Relaxed structures: Ti2GaAs3

Films of Ti2GaAs3 with (11-20) faces were cut to different thicknesses. Each has the bulk's composition, and bare surfaces. Indices refer to the conventional cell of the ordered crystal (P-6m2). The in-plane lattice was held at the bulk's, and all atoms relaxed.

The (11-20) surface of Ti2GaAs3 (P-6m2), 3.6 Å film, relaxed in PBE (GPAW):
12
Lattice="10.3973 0 0 0 6.257 0 0 0 14.8072" pbc="T T F"
As 3.206 0.608 6.224
As 7.191 0.608 6.224
As 0 3.737 6.303
Ti 1.66 2.173 7.404
Ga 5.199 2.173 7.404
Ti 8.738 2.173 7.404
Ti 1.66 5.301 7.404
Ga 5.199 5.301 7.403
Ti 8.738 5.301 7.404
As 0 0.608 8.504
As 3.206 3.737 8.584
As 7.191 3.737 8.584

The (11-20) surface of Ti2GaAs3 (P-6m2), 5.4 Å film, relaxed in PBE (GPAW):
18
Lattice="10.3973 0 0 0 6.257 0 0 0 16.6144" pbc="T T F"
As 2.882 0.842 6.185
As 7.515 0.842 6.185
As 0 3.084 6.511
Ti 1.628 4.994 6.752
Ti 8.769 4.994 6.752
Ga 5.199 0.084 6.946
Ti 1.68 1.894 8.307
Ti 8.717 1.894 8.307
Ga 5.199 2.402 8.307
As 3.251 4.017 8.307
As 7.146 4.017 8.307
As 0 6.153 8.307
Ga 5.199 0.084 9.668
Ti 1.628 4.994 9.863
Ti 8.769 4.994 9.863
As 0 3.084 10.103
As 2.882 0.842 10.43
As 7.515 0.842 10.43

The (11-20) surface of Ti2GaAs3 (P-6m2), 7.2 Å film, relaxed in PBE (GPAW):
24
Lattice="10.3973 0 0 0 6.257 0 0 0 18.4216" pbc="T T F"
As 2.872 0.779 6.101
As 7.525 0.779 6.101
As 0 3.127 6.429
Ti 1.615 5.03 6.84
Ti 8.783 5.03 6.84
Ga 5.199 0.58 7.011
Ti 1.622 1.872 8.076
Ti 8.775 1.872 8.076
As 3.124 3.984 8.377
As 7.274 3.984 8.377
As 0 6.108 8.425
Ga 5.199 2.312 8.98
Ga 5.199 5.44 9.441
As 3.124 0.855 10.045
As 7.274 0.855 10.045
As 0 2.98 9.997
Ti 1.622 5.001 10.346
Ti 8.775 5.001 10.346
Ga 5.199 3.708 11.41
Ti 1.615 1.902 11.582
Ti 8.783 1.902 11.582
As 0 6.256 11.992
As 2.872 3.907 12.32
As 7.525 3.907 12.32
